Relaxed structures: F-43m CdSe(110) on Pm-3m CsPbCl3(100)

6 cells of CdSe(110) on 5 of CsPbCl3(100), with [1-10] along [012]; the film is strained by +2.9% and −3.0% in the plane and −0.5% along its normal. The learned potential PET-MAD placed the film on the substrate, for up to three pairs of terminations. DFT then relaxed up to 6 Å on each side of the interface, with the rest of the substrate held and the rest of the film rigid, and the same atoms of each slab alone.

The interface (66 Cd, 60 Cl, 20 Cs, 20 Pb and 66 Se atoms), relaxed in r2SCAN+rVV10:
232
Lattice="5.6251 11.2503 0 -11.2503 5.6251 0 0 0 57.6" pbc="T T F"
Cl -2.85 2.801 6.814
Cl -8.475 8.427 6.814
Cl -2.85 8.427 6.814
Cl 2.775 8.427 6.814
Cl -2.85 14.052 6.814
Cs -5.633 5.624 7.359
Cs -0.008 5.624 7.359
Cs -5.633 11.249 7.359
Cs -0.008 11.249 7.359
Cs 5.617 11.249 7.359
Pb -2.825 2.815 9.585
Pb -8.45 8.44 9.585
Pb -2.825 8.44 9.585
Pb 2.801 8.44 9.585
Pb -2.825 14.065 9.585
Cl -0.009 2.798 9.723
Cl -8.457 5.627 9.718
Cl -2.832 5.626 9.718
Cl 2.793 5.627 9.718
Cl -5.634 8.424 9.723
Cl -0.009 8.424 9.723
Cl -2.832 11.252 9.718
Cl 2.793 11.252 9.718
Cl -5.634 14.049 9.723
Cl -0.009 14.049 9.723
Cs 0 0 12.51
Cl -2.813 2.813 12.51
Cs -5.625 5.625 12.51
Cs 0 5.625 12.51
Cl -8.438 8.438 12.51
Cl -2.813 8.438 12.51
Cl 2.813 8.438 12.51
Cs -5.625 11.25 12.51
Cs 0 11.25 12.51
Cl -2.813 14.063 12.51
Cl -5.625 2.813 15.323
Pb -2.813 2.813 15.323
Cl 0 2.813 15.323
Cl -8.438 5.625 15.323
Cl -2.813 5.625 15.323
Cl 2.813 5.625 15.323
Pb -8.438 8.438 15.323
Cl -5.625 8.438 15.323
Pb -2.813 8.438 15.323
Cl 0 8.438 15.323
Pb 2.813 8.438 15.323
Cl -2.813 11.25 15.323
Cl 2.813 11.25 15.323
Cl -5.625 14.063 15.323
Pb -2.813 14.063 15.323
Cs 0 0 18.135
Cl -2.813 2.813 18.135
Cs -5.625 5.625 18.135
Cs 0 5.625 18.135
Cl -8.438 8.438 18.135
Cl -2.813 8.438 18.135
Cl 2.813 8.438 18.135
Cs -5.625 11.25 18.135
Cs 0 11.25 18.135
Cl -2.813 14.063 18.135
Cl -5.625 2.813 20.948
Pb -2.813 2.813 20.948
Cl 0 2.813 20.948
Cl -8.438 5.625 20.948
Cl -2.813 5.625 20.948
Cl 2.813 5.625 20.948
Pb -8.438 8.438 20.948
Cl -5.625 8.438 20.948
Pb -2.813 8.438 20.948
Cl 0 8.438 20.948
Pb 2.813 8.438 20.948
Cl -2.813 11.25 20.948
Cl 2.813 11.25 20.948
Cl -5.625 14.063 20.948
Pb -2.813 14.063 20.948
Cs -5.642 16.839 23.363
Cs -0.065 5.764 23.472
Cs 0.155 11.082 23.578
Cs -5.704 5.722 23.707
Cs -5.786 11.071 23.712
Cl -3.138 14.536 23.712
Cl -2.902 3.651 23.795
Cl -2.806 8.041 23.791
Cl 2.889 8.43 23.782
Cl -8.22 8.072 23.867
Cl -0.044 2.777 25.342
Cl -2.727 11.209 25.474
Cl 2.929 11.528 25.526
Cl 2.548 5.542 25.73
Cl 0.027 14.021 25.718
Pb -2.711 2.798 26.29
Pb -2.616 13.854 26.353
Pb -8.853 8.449 26.545
Cl -5.779 8.65 26.522
Pb -2.682 8.667 26.64
Pb 3.013 8.111 26.702
Cl -8.857 5.516 27.031
Cl -1.706 5.861 26.967
Cl 0.168 9.329 27.086
Cl -5.522 12.907 27.199
Se -5.353 5.683 28.868
Se 0.163 2.973 28.98
Se 3.74 10.4 28.979
Cd -0.387 5.543 29.133
Se 1.921 6.806 29.139
Cd -5.684 8.219 29.19
Se -3.55 9.717 29.248
Se -1.868 13.426 29.179
Cd -7.743 4.819 29.354
Cd -4.197 12.254 29.384
Cd 1.366 9.365 29.501
Cd -1.927 1.621 29.667
Se -7.388 9.067 31.089
Cd -4.24 5.232 31.158
Se -1.813 6.298 31.237
Cd -9.818 8.025 31.212
Cd -7.981 11.645 31.238
Cd -6.164 15.448 31.157
Se -3.693 2.603 31.282
Se -9.416 5.411 31.275
Cd -0.47 12.739 31.278
Cd -2.325 8.869 31.39
Se -5.671 12.885 31.414
Se -0.034 10.155 31.488
Cd -2.327 1.896 33.446
Se 0.058 3.043 33.394
Cd -7.992 4.736 33.395
Cd -0.481 5.628 33.413
Se -5.584 5.836 33.379
Se 1.91 6.752 33.407
Cd -6.165 8.42 33.366
Se 3.821 10.561 33.397
Se -1.845 13.396 33.441
Cd 1.496 9.352 33.492
Se -3.781 9.577 33.467
Cd -4.17 12.178 33.464
Se -3.725 2.571 35.563
Cd -4.221 5.164 35.564
Se -9.35 5.384 35.563
Se -1.85 6.322 35.563
Cd -9.847 7.977 35.564
Cd -2.346 8.915 35.564
Se -7.475 9.134 35.563
Se 0.025 10.072 35.563
Cd -7.971 11.727 35.564
Cd -0.471 12.665 35.564
Se -5.6 12.884 35.563
Cd -6.096 15.477 35.564
Cd -2.346 1.883 37.714
Se 0.025 3.04 37.713
Cd -7.971 4.696 37.714
Cd -0.471 5.633 37.714
Se -5.6 5.853 37.713
Se 1.9 6.79 37.713
Cd -6.096 8.446 37.714
Cd 1.404 9.383 37.714
Se -3.725 9.603 37.713
Se 3.775 10.541 37.713
Cd -4.221 12.196 37.714
Se -1.85 13.353 37.713
Se -3.725 2.571 39.863
Cd -4.221 5.164 39.864
Se -9.35 5.384 39.863
Se -1.85 6.322 39.863
Cd -9.847 7.977 39.864
Cd -2.346 8.915 39.864
Se -7.475 9.134 39.863
Se 0.025 10.072 39.863
Cd -7.971 11.727 39.864
Cd -0.471 12.665 39.864
Se -5.6 12.884 39.863
Cd -6.096 15.477 39.864
Cd -2.346 1.883 42.014
Se 0.025 3.04 42.013
Cd -7.971 4.696 42.014
Cd -0.471 5.633 42.014
Se -5.6 5.853 42.013
Se 1.9 6.79 42.013
Cd -6.096 8.446 42.014
Cd 1.404 9.383 42.014
Se -3.725 9.603 42.013
Se 3.775 10.541 42.013
Cd -4.221 12.196 42.014
Se -1.85 13.353 42.013
Se -3.725 2.571 44.163
Cd -4.221 5.164 44.164
Se -9.35 5.384 44.163
Se -1.85 6.322 44.163
Cd -9.847 7.977 44.164
Cd -2.346 8.915 44.164
Se -7.475 9.134 44.163
Se 0.025 10.072 44.163
Cd -7.971 11.727 44.164
Cd -0.471 12.665 44.164
Se -5.6 12.884 44.163
Cd -6.096 15.477 44.164
Cd -2.3 1.865 46.25
Se 0.071 3.022 46.35
Cd -7.925 4.678 46.25
Cd -0.425 5.616 46.25
Se -5.554 5.835 46.35
Se 1.946 6.772 46.35
Cd -6.05 8.428 46.25
Cd 1.45 9.366 46.25
Se -3.679 9.585 46.35
Se 3.821 10.523 46.35
Cd -4.175 12.178 46.25
Se -1.804 13.335 46.35
Se -3.707 2.568 48.392
Se -9.332 5.381 48.392
Se -1.832 6.319 48.392
Se -7.457 9.131 48.392
Se 0.043 10.069 48.392
Se -5.582 12.881 48.392
Cd -4.204 5.162 48.584
Cd -9.829 7.974 48.584
Cd -2.329 8.912 48.584
Cd -7.954 11.724 48.584
Cd -0.454 12.662 48.584
Cd -6.079 15.474 48.584
Cd -1.915 1.674 50.021
Cd -7.54 4.486 50.021
Cd -0.04 5.424 50.021
Cd -5.665 8.236 50.021
Cd 1.835 9.174 50.021
Cd -3.79 11.986 50.021
Se 0.166 2.976 50.787
Se -5.459 5.789 50.787
Se 2.041 6.726 50.787
Se -3.584 9.539 50.787
Se 3.916 10.477 50.787
Se -1.709 13.289 50.787

The strained slab of F-43m CdSe(110) alone (66 Cd and 66 Se atoms), relaxed in r2SCAN+rVV10:
132
Lattice="5.6251 11.2503 0 -11.2503 5.6251 0 0 0 35.84" pbc="T T F"
Se 0.158 2.976 7
Se -5.469 5.789 6.999
Se 2.033 6.725 6.997
Se -3.591 9.539 6.997
Se 3.908 10.476 6.998
Se -1.719 13.289 6.998
Cd -1.923 1.673 7.764
Cd -7.551 4.487 7.762
Cd -0.049 5.423 7.763
Cd -5.674 8.237 7.764
Cd 1.827 9.173 7.764
Cd -3.8 11.986 7.763
Cd -4.213 5.162 9.2
Cd -9.838 7.973 9.2
Cd -2.338 8.912 9.199
Cd -7.963 11.723 9.199
Cd -0.462 12.662 9.199
Cd -6.087 15.474 9.199
Se -3.717 2.569 9.394
Se -9.342 5.381 9.393
Se -1.843 6.319 9.393
Se -7.468 9.131 9.394
Se 0.031 10.07 9.393
Se -5.594 12.882 9.393
Se 0.06 3.023 11.433
Se -5.565 5.836 11.433
Se 1.936 6.773 11.433
Se -3.689 9.586 11.433
Se 3.811 10.523 11.432
Se -1.815 13.335 11.433
Cd -2.31 1.865 11.533
Cd -7.935 4.678 11.533
Cd -0.435 5.616 11.532
Cd -6.06 8.428 11.533
Cd 1.44 9.366 11.532
Cd -4.186 12.178 11.532
Se -3.736 2.572 13.619
Cd -4.232 5.165 13.62
Se -9.361 5.385 13.619
Se -1.861 6.322 13.619
Cd -9.858 7.978 13.62
Cd -2.357 8.915 13.62
Se -7.486 9.135 13.619
Se 0.014 10.072 13.619
Cd -7.983 11.728 13.62
Cd -0.482 12.665 13.62
Se -5.611 12.885 13.619
Cd -6.108 15.478 13.62
Cd -2.357 1.884 15.77
Se 0.014 3.041 15.769
Cd -7.983 4.696 15.77
Cd -0.482 5.634 15.77
Se -5.611 5.853 15.769
Se 1.889 6.791 15.769
Cd -6.108 8.446 15.77
Cd 1.393 9.384 15.77
Se -3.736 9.604 15.769
Se 3.764 10.541 15.769
Cd -4.232 12.196 15.77
Se -1.861 13.354 15.769
Se -3.736 2.572 17.919
Cd -4.232 5.165 17.92
Se -9.361 5.385 17.919
Se -1.861 6.322 17.919
Cd -9.858 7.978 17.92
Cd -2.357 8.915 17.92
Se -7.486 9.135 17.919
Se 0.014 10.072 17.919
Cd -7.983 11.728 17.92
Cd -0.482 12.665 17.92
Se -5.611 12.885 17.919
Cd -6.108 15.478 17.92
Cd -2.357 1.884 20.07
Se 0.014 3.041 20.069
Cd -7.983 4.696 20.07
Cd -0.482 5.634 20.07
Se -5.611 5.853 20.069
Se 1.889 6.791 20.069
Cd -6.108 8.446 20.07
Cd 1.393 9.384 20.07
Se -3.736 9.604 20.069
Se 3.764 10.541 20.069
Cd -4.232 12.196 20.07
Se -1.861 13.354 20.069
Se -3.736 2.572 22.219
Cd -4.232 5.165 22.22
Se -9.361 5.385 22.219
Se -1.861 6.322 22.219
Cd -9.858 7.978 22.22
Cd -2.357 8.915 22.22
Se -7.486 9.135 22.219
Se 0.014 10.072 22.219
Cd -7.983 11.728 22.22
Cd -0.482 12.665 22.22
Se -5.611 12.885 22.219
Cd -6.108 15.478 22.22
Cd -2.311 1.866 24.306
Cd -7.936 4.679 24.306
Cd -0.436 5.616 24.306
Cd -6.061 8.429 24.306
Cd 1.439 9.366 24.306
Cd -4.186 12.179 24.306
Se 0.06 3.023 24.405
Se -5.565 5.836 24.405
Se 1.935 6.773 24.405
Se -3.69 9.586 24.405
Se 3.81 10.523 24.405
Se -1.815 13.336 24.405
Se -3.718 2.569 26.448
Se -9.343 5.382 26.448
Se -1.843 6.319 26.448
Se -7.468 9.132 26.448
Se 0.032 10.069 26.448
Se -5.593 12.882 26.448
Cd -4.215 5.162 26.64
Cd -9.84 7.975 26.64
Cd -2.34 8.912 26.64
Cd -7.965 11.725 26.64
Cd -0.465 12.662 26.64
Cd -6.09 15.475 26.64
Cd -1.926 1.674 28.077
Cd -7.551 4.487 28.077
Cd -0.051 5.424 28.077
Cd -5.676 8.237 28.077
Cd 1.824 9.174 28.077
Cd -3.801 11.987 28.077
Se 0.155 2.977 28.843
Se -5.47 5.79 28.843
Se 2.03 6.727 28.843
Se -3.595 9.54 28.843
Se 3.905 10.477 28.843
Se -1.72 13.29 28.843

The interface (66 Cd, 60 Cl, 20 Cs, 20 Pb and 66 Se atoms), relaxed in r2SCAN+rVV10:
232
Lattice="5.6251 11.2503 0 -11.2503 5.6251 0 0 0 57.6" pbc="T T F"
Pb -2.824 2.806 6.963
Pb -8.449 8.431 6.963
Pb -2.824 8.431 6.963
Pb 2.801 8.431 6.963
Pb -2.824 14.056 6.963
Cl -0.003 2.8 7.356
Cl -8.445 5.62 7.356
Cl -2.82 5.62 7.356
Cl 2.805 5.62 7.356
Cl -5.628 8.426 7.356
Cl -0.003 8.426 7.356
Cl -2.82 11.245 7.356
Cl 2.805 11.245 7.356
Cl -5.628 14.051 7.356
Cl -0.003 14.051 7.356
Cl -2.815 2.803 9.638
Cl -8.44 8.428 9.638
Cl -2.815 8.428 9.638
Cl 2.81 8.428 9.638
Cl -2.815 14.053 9.638
Cs -5.627 5.618 9.685
Cs -0.002 5.618 9.685
Cs -5.627 11.243 9.685
Cs -0.002 11.243 9.685
Cs -5.627 16.868 9.685
Cl -5.625 2.813 12.509
Pb -2.813 2.813 12.509
Cl 0 2.813 12.509
Cl -8.438 5.625 12.509
Cl -2.813 5.625 12.509
Cl 2.813 5.625 12.509
Pb -8.438 8.438 12.509
Cl -5.625 8.438 12.509
Pb -2.813 8.438 12.509
Cl 0 8.438 12.509
Pb 2.813 8.438 12.509
Cl -2.813 11.25 12.509
Cl 2.813 11.25 12.509
Cl -5.625 14.063 12.509
Pb -2.813 14.063 12.509
Cs 0 0 15.321
Cl -2.813 2.813 15.321
Cs -5.625 5.625 15.321
Cs 0 5.625 15.321
Cl -8.438 8.438 15.321
Cl -2.813 8.438 15.321
Cl 2.813 8.438 15.321
Cs -5.625 11.25 15.321
Cs 0 11.25 15.321
Cl -2.813 14.063 15.321
Cl -5.625 2.813 18.134
Pb -2.813 2.813 18.134
Cl 0 2.813 18.134
Cl -8.438 5.625 18.134
Cl -2.813 5.625 18.134
Cl 2.813 5.625 18.134
Pb -8.438 8.438 18.134
Cl -5.625 8.438 18.134
Pb -2.813 8.438 18.134
Cl 0 8.438 18.134
Pb 2.813 8.438 18.134
Cl -2.813 11.25 18.134
Cl 2.813 11.25 18.134
Cl -5.625 14.063 18.134
Pb -2.813 14.063 18.134
Cs 0 0 20.947
Cl -2.813 2.813 20.947
Cs -5.625 5.625 20.947
Cs 0 5.625 20.947
Cl -8.438 8.438 20.947
Cl -2.813 8.438 20.947
Cl 2.813 8.438 20.947
Cs -5.625 11.25 20.947
Cs 0 11.25 20.947
Cl -2.813 14.063 20.947
Cl -8.315 11.258 23.055
Cl -5.679 8.569 23.264
Cl 0.011 2.87 23.394
Cl -2.742 11.198 23.404
Cl 2.804 11.171 23.381
Cl -5.668 14.093 23.547
Cl -0.01 13.943 23.568
Cl -3.218 5.594 23.729
Cl -0.085 8.165 23.709
Pb -2.797 2.752 23.775
Pb 2.777 8.341 23.759
Pb -2.992 8.385 23.76
Pb -8.495 8.603 23.793
Pb -2.772 13.986 23.844
Cl -8.393 5.659 23.895
Cs -5.521 11.301 25.719
Cs 0.223 11.083 25.794
Cs 5.488 11.247 25.782
Cs -5.917 5.176 26.332
Cs -0.78 5.742 26.304
Cl -8.971 10.134 26.328
Cl -2.4 2.433 26.445
Cl -2.363 13.322 26.524
Cl -4.121 8.166 26.632
Cl 3.007 8.842 26.719
Se -0.982 8.736 28.731
Se -8.456 7.405 28.767
Se -4.832 15.18 28.808
Se -3.067 5.047 28.916
Cd -8.679 9.983 28.988
Se -6.555 11.44 28.971
Se 0.851 12.428 28.955
Cd -3.333 7.66 29.119
Cd 4.107 8.346 29.076
Cd -1.305 11.169 29.573
Cd -10.627 6.349 29.677
Cd -4.99 3.582 29.778
Se 0.848 5.337 30.855
Cd 0.24 7.938 30.924
Cd -1.598 4.373 30.985
Cd -3.607 14.493 31.002
Cd -7.241 7.061 31.061
Se -4.882 8.227 31.147
Se 2.615 9.096 31.101
Cd 2.17 11.667 31.089
Se -1.163 1.735 31.203
Cd -5.466 10.798 31.212
Se -6.868 4.443 31.281
Se -3.064 11.934 31.265
Cd 2.014 4.719 33.177
Se -2.982 4.894 33.219
Se -8.624 7.759 33.231
Se -1.088 8.592 33.176
Se 0.758 12.383 33.243
Se -4.886 15.232 33.235
Cd 0.271 0.952 33.314
Cd -5.349 3.722 33.339
Cd -3.495 7.488 33.278
Cd 3.991 8.462 33.266
Cd -1.589 11.183 33.34
Se -6.846 11.487 33.329
Se -1.153 1.628 35.403
Cd -1.649 4.221 35.404
Se -6.778 4.441 35.403
Se 0.722 5.378 35.403
Cd -7.274 7.034 35.404
Cd 0.226 7.971 35.404
Se -4.903 8.191 35.403
Se 2.597 9.129 35.403
Cd -5.399 10.784 35.404
Cd 2.101 11.721 35.404
Se -3.028 11.941 35.403
Cd -3.524 14.534 35.404
Cd 0.226 0.94 37.554
Cd -5.399 3.752 37.554
Cd 2.101 4.69 37.554
Se -3.028 4.91 37.553
Cd -3.524 7.503 37.554
Se -8.653 7.722 37.553
Cd 3.976 8.44 37.554
Se -1.153 8.66 37.553
Cd -1.649 11.253 37.554
Se -6.778 11.472 37.553
Se 0.722 12.41 37.553
Se -4.903 15.222 37.553
Se -1.153 1.628 39.703
Cd -1.649 4.221 39.704
Se -6.778 4.441 39.703
Se 0.722 5.378 39.703
Cd -7.274 7.034 39.704
Cd 0.226 7.971 39.704
Se -4.903 8.191 39.703
Se 2.597 9.129 39.703
Cd -5.399 10.784 39.704
Cd 2.101 11.721 39.704
Se -3.028 11.941 39.703
Cd -3.524 14.534 39.704
Cd 0.226 0.94 41.854
Cd -5.399 3.752 41.854
Cd 2.101 4.69 41.854
Se -3.028 4.91 41.853
Cd -3.524 7.503 41.854
Se -8.653 7.722 41.853
Cd 3.976 8.44 41.854
Se -1.153 8.66 41.853
Cd -1.649 11.253 41.854
Se -6.778 11.472 41.853
Se 0.722 12.41 41.853
Se -4.903 15.222 41.853
Se -1.153 1.628 44.003
Cd -1.649 4.221 44.004
Se -6.778 4.441 44.003
Se 0.722 5.378 44.003
Cd -7.274 7.034 44.004
Cd 0.226 7.971 44.004
Se -4.903 8.191 44.003
Se 2.597 9.129 44.003
Cd -5.399 10.784 44.004
Cd 2.101 11.721 44.004
Se -3.028 11.941 44.003
Cd -3.524 14.534 44.004
Cd 0.272 0.922 46.09
Cd -5.353 3.735 46.09
Cd 2.147 4.672 46.09
Cd -3.478 7.485 46.09
Cd 4.022 8.422 46.09
Cd -1.603 11.235 46.09
Se -2.982 4.892 46.189
Se -8.607 7.704 46.189
Se -1.107 8.642 46.189
Se -6.732 11.454 46.189
Se 0.768 12.392 46.189
Se -4.857 15.205 46.189
Se -1.135 1.625 48.232
Se -6.76 4.438 48.232
Se 0.74 5.375 48.232
Se -4.885 8.188 48.232
Se 2.615 9.126 48.232
Se -3.01 11.938 48.232
Cd -1.632 4.218 48.424
Cd -7.257 7.031 48.424
Cd 0.243 7.969 48.424
Cd -5.382 10.781 48.424
Cd 2.118 11.719 48.424
Cd -3.507 14.531 48.424
Cd -4.968 3.543 49.861
Cd -10.593 6.356 49.861
Cd -3.093 7.293 49.861
Cd -8.718 10.106 49.861
Cd -1.218 11.043 49.861
Cd -6.843 13.856 49.861
Se -2.887 4.846 50.627
Se -8.512 7.658 50.627
Se -1.012 8.596 50.627
Se -6.637 11.409 50.627
Se 0.863 12.346 50.627
Se -4.762 15.159 50.627
